Relaxed structures: amorphous Ga35Si30W20Zn15 oxide

A learned potential made each cell by melting and quenching, and DFT then relaxed it at 0 K.

A cell of the glass, with its volume free (Ga12O64Si10W7Zn5), relaxed in r2SCAN+rVV10:
98
Lattice="11.667 0 0 0 11.667 0 0 0 11.667" pbc="T T T"
Si 5.124 1.643 0.188
O 7.649 8.089 0.221
O 4.57 0.115 0.444
O 1.731 8.631 0.546
O 10.657 7.299 0.714
W 0.229 1.103 0.882
O 6.596 1.775 0.853
O 11.28 4.721 0.859
O 6.431 5.354 0.91
O 10.731 11.418 0.886
O 4.155 2.718 0.975
Zn 4.614 4.636 1.095
O 1.75 0.217 1.317
Ga 8.985 7.72 1.332
Ga 8.971 11.012 1.398
O 1.358 2.853 1.539
O 10.743 2.265 1.828
Ga 3.511 11.44 1.84
O 8.156 3.521 1.964
Si 11.626 3.654 1.962
Si 7.494 2.031 2.179
Si 7.537 5.024 2.154
O 8.681 6.138 2.2
O 8.492 0.771 2.329
W 1.815 8.726 2.295
O 9.273 9.379 2.267
Ga 2.976 2.68 2.47
O 3.242 9.825 2.69
O 3.6 4.433 2.838
O 2.17 7.171 2.908
O 0.197 9.322 2.95
O 3.722 1.077 3.15
O 6.639 2.15 3.542
O 11.64 4.25 3.457
O 6.672 5.036 3.511
O 5.867 10.974 3.83
O 5.966 8.027 3.884
W 10.228 9.224 4.025
Ga 5.257 1.349 4.245
O 1.683 2.407 4.202
Si 3.675 4.59 4.49
O 8.852 8.143 4.536
Si 0.933 3.798 4.681
Ga 6.144 6.261 4.669
O 9.906 10.762 4.661
W 5.79 9.526 4.829
O 4.176 3.077 4.945
O 2.133 4.831 4.98
O 4.484 5.794 5.129
O 11.327 8.45 5.336
Ga 2.88 1.763 5.556
O 4.547 0.734 5.824
O 4.25 9.45 5.786
O 1.958 0.074 6.129
O 0.166 3.588 6.08
O 7.095 9.543 6.057
O 6.894 6.638 6.322
Ga 8.154 7.946 6.28
Ga 3.595 10.974 6.555
Si 11.093 8.288 6.959
O 2.375 2.416 7.246
O 9.592 7.786 7.282
Si 0.928 3.182 7.476
O 11.263 9.812 7.504
O 0.465 7.259 7.596
Zn 6.219 5.552 7.84
O 7.539 4.091 7.913
Ga 1.663 0.589 7.956
O 0.13 1.874 8.046
O 10.048 5.068 8.313
O 3.467 11.475 8.314
O 1.155 4.4 8.46
O 4.427 5.729 8.47
Ga 0.081 5.827 8.6
Si 11.238 10.348 9.034
O 6.774 11.596 8.975
Zn 4.902 0.636 9.144
O 7.928 9.089 9.114
O 9.834 11.38 9.127
W 8.657 4.472 9.266
O 0.844 11.285 9.257
Zn 10.528 1.669 9.423
O 7.168 5.703 9.682
O 2.445 7.54 9.697
W 8.124 10.697 9.664
O 9.073 2.811 9.829
W 3.832 6.479 9.987
O 11.014 9.235 10.129
O 5.163 2.005 10.304
O 0.108 6.215 10.395
O 5.19 7.444 10.644
Zn 0.753 8.099 10.627
O 0.178 1.683 10.905
O 9.302 5.382 10.92
Ga 6.845 6.665 11.215
O 3.519 5.3 11.283
O 8.092 10.821 11.455
Si 10.697 5.898 11.58

A cell of the glass, with its volume free (Ga12O66Si11W7Zn5), relaxed in r2SCAN+rVV10:
101
Lattice="10.9576 0 0 0 10.9576 0 0 0 10.9576" pbc="T T T"
O 10.719 0.903 0.243
Si 2.542 9.85 0.167
O 6.447 4.892 0.342
O 10.228 3.562 0.428
O 7.662 1.114 0.583
O 5.411 7.448 0.642
O 9.988 6.127 0.815
O 1.147 9.408 0.844
Ga 2.639 5.151 0.88
Si 8.786 7.24 1
O 3.763 10.079 1.235
O 3.803 1.962 1.319
Zn 0.551 7.586 1.256
O 9.662 8.508 1.455
Zn 10.402 10.309 1.549
W 6.022 6.004 1.556
O 1.929 3.778 1.931
O 2.059 6.653 1.897
Zn 9.908 2.607 1.967
O 6.456 10.029 1.97
O 7.68 6.736 2.114
O 4.357 5.262 2.152
Ga 7.506 0.596 2.468
O 9.392 0.771 2.548
W 2.674 2.264 2.574
W 4.856 9.515 2.611
O 2.099 0.492 2.894
O 4.881 7.75 3.212
O 6.939 2.093 3.35
O 0.501 2.41 3.404
O 6.453 4.671 3.352
Ga 3.035 7.118 3.372
O 2.613 8.927 3.432
O 9.134 3.628 3.621
O 0.067 9.922 3.57
Si 1.652 10.165 3.796
O 3.717 2.85 3.909
Si 7.521 3.492 3.921
Ga 4.594 4.514 3.941
O 4.701 10.593 3.922
O 7.952 10.316 4.097
Ga 9.711 0.046 4.335
O 3.141 5.641 4.46
O 0.389 4.823 4.94
W 10.832 3.078 4.967
O 8.058 7.861 5.308
O 9.627 1.579 5.376
O 1.745 10.566 5.354
Si 7.815 9.484 5.487
O 7.452 3.635 5.561
O 1.342 2.469 5.837
O 4.967 4.485 5.78
Ga 1.884 5.485 5.833
O 1.733 7.296 5.947
O 9.323 9.977 6.102
O 6.546 9.812 6.348
O 4.019 0.555 6.427
Si 8.145 7.014 6.674
Si 2.601 10.753 6.681
Zn 8.332 2.167 6.825
O 9.376 5.987 6.799
O 10.037 3.484 6.858
O 6.764 6.191 6.88
W 6.215 4.374 7.05
O 6.063 2.342 7.112
O 3.094 9.257 7.185
Si 2.031 7.958 7.387
O 1.996 4.518 7.464
Si 4.852 1.379 7.558
Ga 1.892 2.616 7.624
Ga 10.026 9.266 7.647
Zn 5.173 9.443 7.562
O 1.698 0.588 7.749
Si 9.398 4.663 7.76
O 8.461 8.132 7.895
O 7.876 4.138 8.032
O 0.636 8.472 7.996
O 3.688 2.33 8.206
O 2.861 6.924 8.306
O 5.185 4.506 8.507
O 5.448 0.256 8.587
O 8.203 1.462 8.691
O 5.589 7.985 8.754
O 10.304 10.624 8.865
O 0.562 2.458 8.993
O 10.024 5.06 9.177
Ga 2.387 5.301 9.157
Ga 7.261 8.312 9.386
W 0.54 0.784 9.633
Ga 4.401 3.284 9.761
W 7.023 0.889 9.875
Ga 4.271 7.493 9.931
O 7.327 10.044 9.886
O 3.108 8.859 10.039
O 5.808 2.252 10.123
O 2.199 0.296 10.323
O 2.751 3.694 10.267
O 3.723 5.864 10.452
O 8.074 7.256 10.535
O 1.099 5.562 10.556
Si 10.529 4.951 10.725

A cell of the glass, with its volume free (Ga12O64Si10W7Zn5), relaxed in r2SCAN+rVV10:
98
Lattice="11.1569 0 0 0 11.1569 0 0 0 11.1569" pbc="T T T"
O 4.622 8.557 0.027
O 2.559 6.351 0.153
O 10.136 7.727 0.437
O 7.499 9.16 0.36
O 8.175 0.854 0.544
W 9.86 5.944 0.605
O 2.802 11.122 0.621
O 0.057 10.361 0.697
Si 5.429 3.71 0.772
O 5.111 2.163 0.924
O 7.021 3.977 0.874
O 0.269 5.277 0.989
Ga 5.903 8.729 1.367
O 9.22 3.008 1.639
O 6.051 6.884 1.724
Ga 10.938 8.808 1.725
Ga 1.914 6.148 1.813
O 8.856 5.684 2.048
O 4.69 4.408 2.074
O 1.286 7.962 2.273
O 4.682 9.491 2.512
Ga 7.883 4.088 2.605
O 0.17 1.89 2.814
O 3.261 2.205 2.921
Si 9.755 2.164 2.911
O 3.493 6.688 2.858
Zn 2.958 8.686 2.906
W 5.246 6.014 3.032
O 9.837 9.387 3.011
O 1.656 4.779 3.085
O 7.144 9.084 3.086
Ga 1.563 2.95 3.173
O 8.966 0.797 3.276
O 6.358 2.688 3.3
O 6.755 5.155 3.626
W 4.677 2.91 3.824
W 8.404 10.225 3.767
O 9.168 3.272 4.039
Ga 5.271 9.797 4.224
O 6.527 0.077 4.266
O 4.274 4.541 4.54
O 5.34 7.122 4.532
O 3.332 9.652 4.613
Zn 2.276 5.009 4.9
O 1.652 3.005 5.065
O 4.72 1.926 5.327
O 1.493 0.301 5.363
O 8.717 9.958 5.422
O 7.856 6.837 5.532
Si 6.414 7.568 5.669
Ga 6.324 1.044 5.776
O 6.089 9.12 5.765
Ga 9.209 2.968 5.866
Si 2.37 10.152 5.854
Si 1.084 1.757 5.971
O 10.666 1.959 6.236
O 2.252 6.302 6.215
O 10.354 6.982 6.257
O 1.425 9.011 6.436
O 7.695 2.076 6.505
Si 8.995 6.256 6.586
O 9.285 4.611 6.762
Ga 0.835 7.362 6.946
O 3.471 10.615 6.949
O 5.742 6.887 7.03
Zn 3.776 6.767 7.106
O 1.914 1.83 7.373
O 5.824 0.548 7.473
O 8.208 6.531 8.017
Si 4.517 10.945 8.104
Si 6.643 6.351 8.336
Ga 7.422 1.69 8.358
O 6.11 4.833 8.355
O 3.658 3.609 8.459
Zn 9.955 4.084 8.704
O 0.731 6.803 8.675
O 5.079 9.569 8.764
O 3.668 7.372 8.921
W 2.141 2.594 9.047
O 0.753 3.674 9.047
Si 5.155 3.792 9.149
O 7.869 11.102 9.059
O 3.703 0.721 9.197
O 8.788 2.636 9.194
O 5.993 2.437 9.317
O 6.22 7.29 9.551
O 1.003 0.905 9.652
Si 4.87 8.228 9.662
Ga 2.007 7.183 9.859
O 1.781 9.167 9.934
O 9.295 5.106 10.289
O 4.86 4.431 10.604
O 2.723 2.513 10.749
W 1.419 10.698 10.74
W 7.348 10.795 10.753
O 5.63 11.097 10.948
Ga 4.125 1.123 11.014
Zn 8.36 2.824 11.04

A cell of the glass, with its volume free (Ga12O65Si10W7Zn6), relaxed in r2SCAN+rVV10:
100
Lattice="11.2699 0 0 0 11.2699 0 0 0 11.2699" pbc="T T T"
O 4.959 11.129 0.203
O 7.524 5.226 0.266
O 2.831 4.375 0.638
Si 9.199 5.226 0.577
O 9.74 3.703 0.689
O 0.848 11.162 1.11
O 8.401 1.121 1.282
O 5.097 6.606 1.277
O 0.681 7.18 1.286
Si 8.009 9.466 1.314
O 7.756 7.859 1.381
Ga 10.029 0.244 1.516
O 3.027 1.1 1.516
Si 4.508 0.422 1.623
O 9.502 9.816 1.864
O 9.424 5.702 2.156
O 6.907 10.163 2.317
O 5.49 1.479 2.36
Ga 10.323 3.515 2.41
O 0.715 4.43 2.392
O 11.009 1.64 2.47
Ga 7.275 1.781 2.474
O 7.338 3.589 2.589
O 4.307 10.436 2.636
W 1.524 0.994 2.674
W 1.118 6.158 2.66
Ga 8.263 6.924 2.874
O 2.855 6.384 2.968
Ga 4.723 6.541 3.343
Si 5.652 9.835 3.288
O 4.849 4.413 3.407
O 6.711 6.035 3.392
O 2.26 2.347 3.621
Si 6.489 4.447 3.609
O 5.442 8.28 3.587
O 1.431 11.007 3.825
O 9.805 3.274 4.119
O 0.186 6.596 4.123
O 7.898 1.395 4.306
Ga 3.787 3.175 4.288
O 8.821 7.824 4.347
O 5.929 10.438 4.792
Si 9.272 2.102 5.07
O 4.777 1.937 5.176
O 6.813 4.122 5.168
Ga 6.32 0.912 5.252
O 4.531 6.59 5.253
O 2.724 4.217 5.42
Zn 5.683 8.405 5.594
O 8.817 10.189 5.603
O 10.309 1.012 5.691
O 2.074 7.58 5.832
Ga 0.468 6.817 5.975
W 8.789 8.444 6.071
Zn 0.907 0.609 6.243
O 2.716 0.095 6.377
O 8.641 2.796 6.391
Si 3.495 7.128 6.385
O 7.196 7.76 6.501
O 10.421 7.843 6.642
O 8.937 5.542 6.714
W 7.662 4.403 6.804
O 0.705 5.238 6.904
O 4.247 8.519 6.919
O 6.498 1.167 7.047
Zn 4.05 1.435 6.987
O 1.298 2.5 7.047
W 2.076 4.067 7.104
Ga 9.507 11.022 7.212
O 6.297 5.431 7.476
O 3.347 5.955 7.548
Ga 3.265 10.013 7.507
O 3.901 3.369 7.647
O 11.265 10.625 7.588
O 8.655 9.39 7.9
Ga 4.742 4.921 8.229
Si 7.402 1.724 8.261
O 8.821 0.952 8.428
O 7.428 3.36 8.409
O 2.002 9.068 8.405
O 4.354 11.269 8.38
Si 0.712 9.887 8.88
O 2 4.225 9.183
Zn 7.891 8.87 9.479
O 6.69 1.286 9.688
O 1.349 11.215 9.69
O 10.987 9.098 9.846
Ga 4.952 0.7 9.908
O 5.027 5.208 10.058
O 6.526 7.603 10.094
O 3.972 2.314 10.257
Zn 8.307 0.601 10.601
W 2.521 3.281 10.626
O 9.799 6.202 10.751
Si 0.595 0.61 10.917
O 10.265 0.609 10.9
Zn 10.949 7.644 10.946
O 7.859 9.967 11.035
O 1.119 2.177 11.076
W 6.077 6.24 11.12

A cell of the glass, with its volume free (Ga12O66Si11W7Zn5), relaxed in r2SCAN+rVV10:
101
Lattice="11.5419 0 0 0 11.5419 0 0 0 11.5419" pbc="T T T"
O 7.303 4.332 0.027
O 6.684 8.827 0.16
Si 3.609 11.136 0.512
Si 5.788 4.553 0.608
Ga 3.15 6.788 0.676
O 5.361 3.029 1.014
O 1.782 8.142 0.954
O 4.867 0.465 1.077
O 9.398 3.059 1.243
O 8.263 7.297 1.231
O 4.591 7.848 1.199
O 0.432 1.129 1.405
W 6.302 7.521 1.637
O 2.704 10.445 1.616
O 6.072 5.665 1.819
O 3.055 5.53 1.906
Zn 4.722 1.982 2.547
O 10.213 5.215 2.603
W 1.793 9.083 2.607
Si 9.611 3.661 2.722
O 0.046 8.92 2.861
Ga 0.038 1.214 3.156
O 6.444 8.207 3.183
O 3.918 0.684 3.548
O 8.202 3.939 3.47
O 2.668 7.83 3.48
O 10.655 2.789 3.595
Ga 2.613 5.797 3.631
O 2.391 3.893 3.723
O 7.997 1.409 3.918
O 5.77 3.042 3.885
O 10.578 11.46 3.891
O 1.898 10.422 3.985
W 10.598 6.028 4.219
Si 7.326 2.824 4.282
O 0.802 6.196 4.299
O 1.562 1.43 4.379
O 9.813 7.57 4.446
Si 2.763 0.158 4.47
Zn 10.644 9.56 4.504
Zn 4.615 4.139 4.895
Ga 9.254 0.628 5.025
Si 2.04 2.962 4.962
O 3.808 5.817 5.109
O 10.04 4.887 5.482
O 9 10.325 5.461
O 3.48 2.76 5.716
O 7.424 3.096 5.899
O 0.97 3.501 6.001
O 3.236 11.469 5.99
Ga 10.755 3.271 6.188
O 11.533 9.017 6.205
O 10.291 1.485 6.372
O 7.689 0.573 6.495
Ga 4.017 1.348 6.768
Ga 3.501 6.425 6.84
O 6.298 9.672 6.911
O 1.643 6.783 7.045
W 8.042 10.197 7.038
Si 7.138 1.99 7.081
O 4.17 8.073 7.23
O 8.715 8.586 7.306
O 5.601 1.795 7.441
O 6.622 7.075 7.547
W 0.276 7.838 7.495
O 10.411 6.77 7.749
Si 5.654 8.327 7.735
O 10.45 3.463 8.024
O 3.923 5.129 8.021
O 2.786 1.6 8.139
Ga 8.385 6.853 8.062
O 8.284 5.079 8.308
Zn 10.753 1.513 8.446
O 8.007 2.458 8.378
O 8.515 10.881 8.634
Si 8.998 3.747 8.704
O 0.619 8.68 9.04
O 5.736 8.897 9.265
Ga 3.553 5.258 9.746
O 0.827 1.696 9.803
O 8.434 7.612 9.835
W 2.787 1.958 9.867
O 4.599 1.859 10.098
O 10.065 0.792 10.194
O 9.381 3.571 10.279
O 2.607 3.687 10.254
Ga 8.414 11.523 10.412
O 2.533 6.617 10.488
O 6.542 11.18 10.534
Si 5.788 9.714 10.631
Zn 1 7.822 10.717
O 4.849 5.314 11.093
O 4.26 10.021 11.06
O 2.613 0.564 11.177
Ga 11.465 1.158 11.291
O 7.693 1.71 11.299
Ga 5.844 1.413 11.373
O 10.69 7.731 11.405
W 9.007 8.237 11.379
O 9.075 10.045 11.422
Si 8.42 3.184 11.497

A cell of the glass, with its volume free (Ga12O64Si10W7Zn5), relaxed in r2SCAN+rVV10:
98
Lattice="11.3669 0 0 0 11.3669 0 0 0 11.3669" pbc="T T T"
O 4.362 4.261 0.034
O 0.975 8.833 0.05
O 8.585 2.389 0.314
O 5.843 9.46 0.326
O 5.664 6.544 0.425
Ga 2.647 3.486 0.594
O 1.161 0.198 0.848
Si 2.768 0.511 0.77
Ga 9.975 5.76 1.017
Si 4.713 5.438 1.101
O 3.569 8.48 1.126
O 8.179 9.982 1.138
O 8.048 5.705 1.265
O 6.428 0.542 1.371
O 10.365 4.044 1.392
O 3.317 6.017 1.61
Si 9.325 2.842 1.694
O 10.387 7.28 1.819
Ga 0.476 8.418 1.807
Ga 11.326 0.182 2.227
O 3.319 0.652 2.302
Zn 9.134 8.718 2.322
O 10.798 9.835 2.301
W 6.658 10.293 2.294
O 10.188 1.645 2.391
O 2.624 3.531 2.419
O 5.502 4.781 2.373
Si 3.246 7.503 2.357
Ga 7.341 4.82 2.799
O 8.26 3.299 2.85
O 1.757 7.761 2.865
O 7.112 8.522 2.862
O 4.889 10.112 2.87
O 4.349 7.412 3.54
Si 3.818 11.164 3.591
O 7.301 11.046 3.815
O 0.367 0.533 4.045
Ga 5.019 5.811 4.022
Zn 10.869 2.3 4.232
W 2.409 3.556 4.226
O 2.523 10.383 4.21
O 0.639 3.853 4.307
O 6.866 5.808 4.304
O 9.398 8.256 4.297
Zn 7.484 7.639 4.542
O 2.663 1.904 4.606
O 3.805 4.704 4.701
O 4.684 0.445 4.773
Si 1.186 10.861 5.005
O 0.218 9.527 5.176
Ga 6.325 0.109 5.378
O 9.688 2.661 5.673
W 10.117 8.686 5.914
O 6.959 1.758 5.999
O 8.012 8.09 6.367
O 1.372 0.089 6.471
O 2.321 3.766 6.464
O 10.94 7.285 6.579
O 6.728 10.364 6.729
W 8.42 2.34 6.861
O 9.735 9.986 7.115
Si 6.99 8.903 7.374
Zn 1.286 7.1 7.586
O 3.776 9.864 7.559
O 3.114 7.259 7.732
O 5.641 8.064 7.691
Ga 2.63 11.195 7.73
O 3.519 1.466 7.785
O 8.038 3.77 7.819
O 8.983 1.092 8.003
W 2.952 3.145 7.973
Si 4.104 8.418 8.195
O 0.646 5.468 8.396
O 4.379 4.106 8.591
O 0.639 8.658 8.679
Ga 8.867 10.731 8.683
O 7.789 9.161 8.781
O 1.605 3.132 9.11
O 1.697 11.103 9.358
O 10.297 3.354 9.544
Zn 8.376 3.461 9.853
W 0.157 4.614 9.851
O 4.134 8.582 9.851
O 10.271 10.434 9.942
O 6.561 2.403 9.975
Ga 5.564 3.896 9.976
W 0.584 9.823 9.963
O 7.701 11.175 10.144
O 7.072 5.037 10.261
O 10.434 5.871 10.592
Ga 7.483 9.393 10.767
O 7.964 7.609 10.889
Ga 7.203 1.188 11.219
O 1.381 4.551 11.222
O 3.025 1.873 11.32
Si 7.201 6.302 11.309
Si 4.274 9.286 11.3
O 3.565 10.738 11.308
